Relaxed structures from a DFT study of the reaction Mg* + TiCl4(g) → [1 Ti in Mg's place, with 2 Cl adsorbed]* + MgCl2(g) at a top Mg atom (originally bonded to 5 O) on bare MgO(100)

They can include metastable forms and reference structures, such as a clean host or a free molecule. Learned potentials proposed many of the starting structures, and made any amorphous part.

A slab (Cl2Mg47O48Ti), relaxed in r2SCAN+rVV10 with the first 32 atoms held:
98
Lattice="11.8655 0 0 0 11.8655 0 0 0 25" pbc="T T F"
O 1.464 1.476 6
O 4.431 1.476 6
O 7.397 1.476 6
O 10.364 1.476 6
Mg 2.948 2.96 6.04
Mg 5.915 2.96 6.04
Mg 8.881 2.96 6.04
Mg 11.847 2.96 6.04
O 1.464 4.442 6
O 4.431 4.442 6
O 7.397 4.442 6
O 10.364 4.442 6
Mg 2.948 5.926 6.04
Mg 5.915 5.926 6.04
Mg 8.881 5.926 6.04
Mg 11.847 5.926 6.04
O 1.464 7.408 6
O 4.431 7.408 6
O 7.397 7.408 6
O 10.364 7.408 6
Mg 2.948 8.892 6.04
Mg 5.915 8.892 6.04
Mg 8.881 8.892 6.04
Mg 11.847 8.892 6.04
O 1.464 10.375 6
O 4.431 10.375 6
O 7.397 10.375 6
O 10.364 10.375 6
Mg 2.948 11.859 6.04
Mg 5.915 11.859 6.04
Mg 8.881 11.859 6.04
Mg 11.847 11.859 6.04
O 2.956 0.004 8.127
Mg 1.467 1.484 8.122
Mg 4.427 1.479 8.102
Mg 7.403 1.471 8.096
Mg 10.371 1.476 8.114
O 2.959 2.956 8.127
O 8.878 2.959 8.118
O 11.841 2.953 8.12
Mg 7.394 4.446 8.103
Mg 10.371 4.446 8.117
Mg 1.476 4.463 8.134
Mg 4.414 4.459 8.108
O 2.956 5.918 8.126
O 5.917 5.915 8.128
O 8.87 5.918 8.127
O 11.835 5.926 8.117
Mg 1.475 7.398 8.136
Mg 4.41 7.397 8.134
Mg 7.389 7.407 8.122
Mg 10.371 7.411 8.119
O 2.947 8.904 8.117
O 5.92 8.898 8.12
O 8.876 8.891 8.122
O 11.84 8.898 8.112
Mg 1.462 10.368 8.119
Mg 4.427 10.368 8.117
Mg 7.398 10.368 8.114
Mg 10.369 10.37 8.117
O 5.915 11.861 8.118
O 8.878 11.861 8.122
O 11.848 11.863 8.122
O 5.926 2.947 8.167
O 1.487 1.473 10.243
O 4.516 1.544 10.197
O 7.348 1.526 10.169
O 10.351 1.471 10.237
Mg 2.894 2.995 10.243
Mg 8.92 2.952 10.197
Mg 11.849 2.97 10.208
O 4.571 4.302 10.166
O 1.442 4.431 10.189
O 7.33 4.357 10.197
O 10.333 4.445 10.236
Mg 11.855 5.934 10.22
Mg 5.88 5.978 10.243
Mg 8.905 5.952 10.2
O 1.432 7.442 10.205
O 4.443 7.431 10.189
O 7.4 7.387 10.243
O 10.356 7.412 10.23
Mg 2.939 8.884 10.22
Mg 5.902 8.889 10.208
Mg 8.885 8.888 10.208
Mg 11.847 8.891 10.206
O 1.462 10.384 10.23
O 4.429 10.406 10.237
O 7.402 10.388 10.237
O 10.363 10.376 10.232
Mg 2.922 11.834 10.2
Mg 5.921 11.819 10.197
Mg 8.905 11.834 10.194
Mg 11.851 11.854 10.208
Ti 5.909 2.963 10.382
Mg 2.878 5.996 10.486
Cl 6.002 2.873 12.654
Cl 3.179 5.693 12.77

A slab (Cl2Mg47O48Ti), relaxed in r2SCAN+rVV10 with the first 32 atoms held:
98
Lattice="11.8655 0 0 0 11.8655 0 0 0 25" pbc="T T F"
O 1.464 1.476 6
O 4.431 1.476 6
O 7.397 1.476 6
O 10.364 1.476 6
Mg 2.948 2.96 6.04
Mg 5.915 2.96 6.04
Mg 8.881 2.96 6.04
Mg 11.847 2.96 6.04
O 1.464 4.442 6
O 4.431 4.442 6
O 7.397 4.442 6
O 10.364 4.442 6
Mg 2.948 5.926 6.04
Mg 5.915 5.926 6.04
Mg 8.881 5.926 6.04
Mg 11.847 5.926 6.04
O 1.464 7.408 6
O 4.431 7.408 6
O 7.397 7.408 6
O 10.364 7.408 6
Mg 2.948 8.892 6.04
Mg 5.915 8.892 6.04
Mg 8.881 8.892 6.04
Mg 11.847 8.892 6.04
O 1.464 10.375 6
O 4.431 10.375 6
O 7.397 10.375 6
O 10.364 10.375 6
Mg 2.948 11.859 6.04
Mg 5.915 11.859 6.04
Mg 8.881 11.859 6.04
Mg 11.847 11.859 6.04
O 2.956 0.004 8.127
Mg 1.467 1.484 8.122
Mg 4.428 1.48 8.102
Mg 7.402 1.471 8.096
Mg 10.371 1.476 8.114
O 2.958 2.956 8.128
O 8.878 2.958 8.118
O 11.841 2.953 8.121
Mg 7.394 4.446 8.103
Mg 10.37 4.446 8.117
Mg 1.476 4.463 8.134
Mg 4.415 4.459 8.107
O 2.955 5.918 8.127
O 5.917 5.915 8.127
O 8.869 5.918 8.127
O 11.835 5.926 8.117
Mg 1.475 7.398 8.136
Mg 4.41 7.397 8.134
Mg 7.389 7.406 8.122
Mg 10.371 7.411 8.119
O 2.947 8.904 8.117
O 5.92 8.898 8.121
O 8.876 8.891 8.122
O 11.84 8.898 8.112
Mg 1.462 10.368 8.119
Mg 4.428 10.368 8.117
Mg 7.398 10.368 8.114
Mg 10.37 10.369 8.117
O 5.915 11.861 8.118
O 8.878 11.861 8.121
O 11.848 11.863 8.122
O 5.926 2.947 8.168
O 1.487 1.473 10.243
O 4.516 1.544 10.197
O 7.348 1.525 10.169
O 10.351 1.471 10.237
Mg 2.894 2.995 10.244
Mg 8.919 2.952 10.197
Mg 11.849 2.97 10.208
O 4.572 4.302 10.165
O 1.442 4.431 10.189
O 7.33 4.357 10.197
O 10.332 4.445 10.237
Mg 11.854 5.934 10.219
Mg 5.879 5.979 10.244
Mg 8.904 5.951 10.201
O 1.432 7.442 10.206
O 4.442 7.431 10.188
O 7.4 7.387 10.243
O 10.355 7.412 10.23
Mg 2.94 8.885 10.219
Mg 5.903 8.889 10.208
Mg 8.885 8.887 10.207
Mg 11.848 8.891 10.205
O 1.462 10.384 10.23
O 4.429 10.407 10.237
O 7.403 10.388 10.237
O 10.364 10.375 10.231
Mg 2.922 11.835 10.2
Mg 5.921 11.819 10.197
Mg 8.905 11.834 10.193
Mg 11.852 11.854 10.207
Ti 5.91 2.963 10.382
Mg 2.877 5.997 10.484
Cl 6.003 2.868 12.654
Cl 3.191 5.691 12.767

A slab (Cl2Mg47O48Ti), relaxed in r2SCAN+rVV10 with the first 32 atoms held:
98
Lattice="11.8655 0 0 0 11.8655 0 0 0 25" pbc="T T F"
O 1.464 1.476 6
O 4.431 1.476 6
O 7.397 1.476 6
O 10.364 1.476 6
Mg 2.948 2.96 6.04
Mg 5.915 2.96 6.04
Mg 8.881 2.96 6.04
Mg 11.847 2.96 6.04
O 1.464 4.442 6
O 4.431 4.442 6
O 7.397 4.442 6
O 10.364 4.442 6
Mg 2.948 5.926 6.04
Mg 5.915 5.926 6.04
Mg 8.881 5.926 6.04
Mg 11.847 5.926 6.04
O 1.464 7.408 6
O 4.431 7.408 6
O 7.397 7.408 6
O 10.364 7.408 6
Mg 2.948 8.892 6.04
Mg 5.915 8.892 6.04
Mg 8.881 8.892 6.04
Mg 11.847 8.892 6.04
O 1.464 10.375 6
O 4.431 10.375 6
O 7.397 10.375 6
O 10.364 10.375 6
Mg 2.948 11.859 6.04
Mg 5.915 11.859 6.04
Mg 8.881 11.859 6.04
Mg 11.847 11.859 6.04
Mg 1.443 1.492 8.134
Mg 4.418 1.475 8.1
Mg 7.41 1.475 8.1
Mg 10.386 1.491 8.135
O 2.964 2.959 8.12
O 8.864 2.959 8.12
O 11.847 2.959 8.112
Mg 1.443 4.427 8.135
Mg 4.418 4.444 8.1
Mg 7.41 4.444 8.1
Mg 10.386 4.427 8.135
O 2.964 5.927 8.122
O 5.914 5.92 8.123
O 8.865 5.926 8.122
O 11.847 5.932 8.119
Mg 1.456 7.406 8.12
Mg 4.426 7.41 8.116
Mg 7.403 7.41 8.116
Mg 10.373 7.406 8.12
O 2.953 8.892 8.122
O 5.914 8.892 8.13
O 8.875 8.892 8.122
O 11.847 8.892 8.114
Mg 1.456 10.378 8.12
Mg 4.426 10.374 8.116
Mg 7.403 10.374 8.116
Mg 10.373 10.378 8.12
O 2.964 11.857 8.121
O 5.915 11.864 8.123
O 8.865 11.857 8.122
O 11.847 11.852 8.118
O 5.914 2.959 8.183
Mg 11.847 0.014 10.234
O 1.512 1.443 10.193
O 10.316 1.444 10.196
O 4.519 1.556 10.195
O 7.31 1.556 10.194
Mg 2.871 2.959 10.228
Mg 8.955 2.959 10.226
O 4.519 4.363 10.195
O 7.311 4.363 10.194
O 1.512 4.476 10.194
O 10.317 4.474 10.197
Mg 11.847 5.905 10.234
Mg 2.906 5.957 10.199
Mg 5.915 5.965 10.197
Mg 8.921 5.956 10.199
O 1.463 7.419 10.23
O 4.429 7.391 10.241
O 7.399 7.391 10.241
O 10.366 7.418 10.23
Mg 2.932 8.892 10.208
Mg 5.914 8.892 10.21
Mg 8.896 8.892 10.207
Mg 11.847 8.892 10.207
O 1.463 10.365 10.23
O 4.429 10.393 10.241
O 7.399 10.393 10.241
O 10.366 10.365 10.23
Mg 2.906 11.828 10.199
Mg 5.914 11.819 10.198
Mg 8.922 11.828 10.198
Ti 5.914 2.959 10.377
Mg 11.847 2.959 10.513
Cl 5.915 2.963 12.662
Cl 0.007 2.949 12.843

A slab (Cl2Mg47O48Ti), relaxed in r2SCAN+rVV10 with the first 32 atoms held:
98
Lattice="11.8655 0 0 0 11.8655 0 0 0 25" pbc="T T F"
O 1.464 1.476 6
O 4.431 1.476 6
O 7.397 1.476 6
O 10.364 1.476 6
Mg 2.948 2.96 6.04
Mg 5.915 2.96 6.04
Mg 8.881 2.96 6.04
Mg 11.847 2.96 6.04
O 1.464 4.442 6
O 4.431 4.442 6
O 7.397 4.442 6
O 10.364 4.442 6
Mg 2.948 5.926 6.04
Mg 5.915 5.926 6.04
Mg 8.881 5.926 6.04
Mg 11.847 5.926 6.04
O 1.464 7.408 6
O 4.431 7.408 6
O 7.397 7.408 6
O 10.364 7.408 6
Mg 2.948 8.892 6.04
Mg 5.915 8.892 6.04
Mg 8.881 8.892 6.04
Mg 11.847 8.892 6.04
O 1.464 10.375 6
O 4.431 10.375 6
O 7.397 10.375 6
O 10.364 10.375 6
Mg 2.948 11.859 6.04
Mg 5.915 11.859 6.04
Mg 8.881 11.859 6.04
Mg 11.847 11.859 6.04
O 5.915 0 8.121
Mg 1.436 1.473 8.122
Mg 4.418 1.472 8.093
Mg 7.411 1.472 8.094
Mg 10.392 1.472 8.122
O 2.97 2.972 8.109
O 8.858 2.971 8.109
O 11.847 2.965 8.118
Mg 1.443 4.421 8.138
Mg 4.421 4.447 8.095
Mg 7.408 4.447 8.095
Mg 10.386 4.421 8.138
O 2.955 5.921 8.133
O 5.914 5.923 8.122
O 8.873 5.921 8.133
O 11.847 5.924 8.129
Mg 1.457 7.413 8.123
Mg 4.424 7.413 8.119
Mg 7.405 7.413 8.119
Mg 10.372 7.412 8.123
O 2.951 8.89 8.127
O 5.914 8.89 8.13
O 8.877 8.89 8.127
O 11.847 8.889 8.122
Mg 1.441 10.393 8.137
Mg 4.423 10.373 8.114
Mg 7.406 10.373 8.114
Mg 10.387 10.393 8.137
O 2.972 11.852 8.115
O 8.857 11.852 8.115
O 11.847 11.852 8.108
O 5.914 2.962 8.183
O 1.554 1.467 10.125
O 10.274 1.467 10.125
O 4.529 1.562 10.19
O 7.3 1.563 10.19
Mg 2.893 2.955 10.192
Mg 8.935 2.955 10.193
O 4.513 4.368 10.189
O 7.316 4.368 10.189
Mg 11.847 5.914 10.219
Mg 2.91 5.953 10.205
Mg 5.914 5.966 10.196
Mg 8.919 5.953 10.205
O 1.462 7.411 10.237
O 4.429 7.39 10.246
O 7.4 7.39 10.245
O 10.366 7.411 10.237
Mg 2.931 8.897 10.213
Mg 5.914 8.895 10.21
Mg 8.897 8.896 10.213
Mg 11.847 8.907 10.216
O 1.467 10.366 10.249
O 4.431 10.395 10.24
O 7.398 10.395 10.239
O 10.362 10.366 10.249
Mg 2.9 11.828 10.194
Mg 5.914 11.816 10.193
Mg 8.929 11.828 10.193
O 1.492 4.451 10.258
O 10.336 4.451 10.258
Ti 5.914 2.955 10.368
Mg 11.847 0.054 10.45
Mg 11.847 2.877 10.461
Cl 11.849 1.487 12.64
Cl 5.914 2.985 12.661
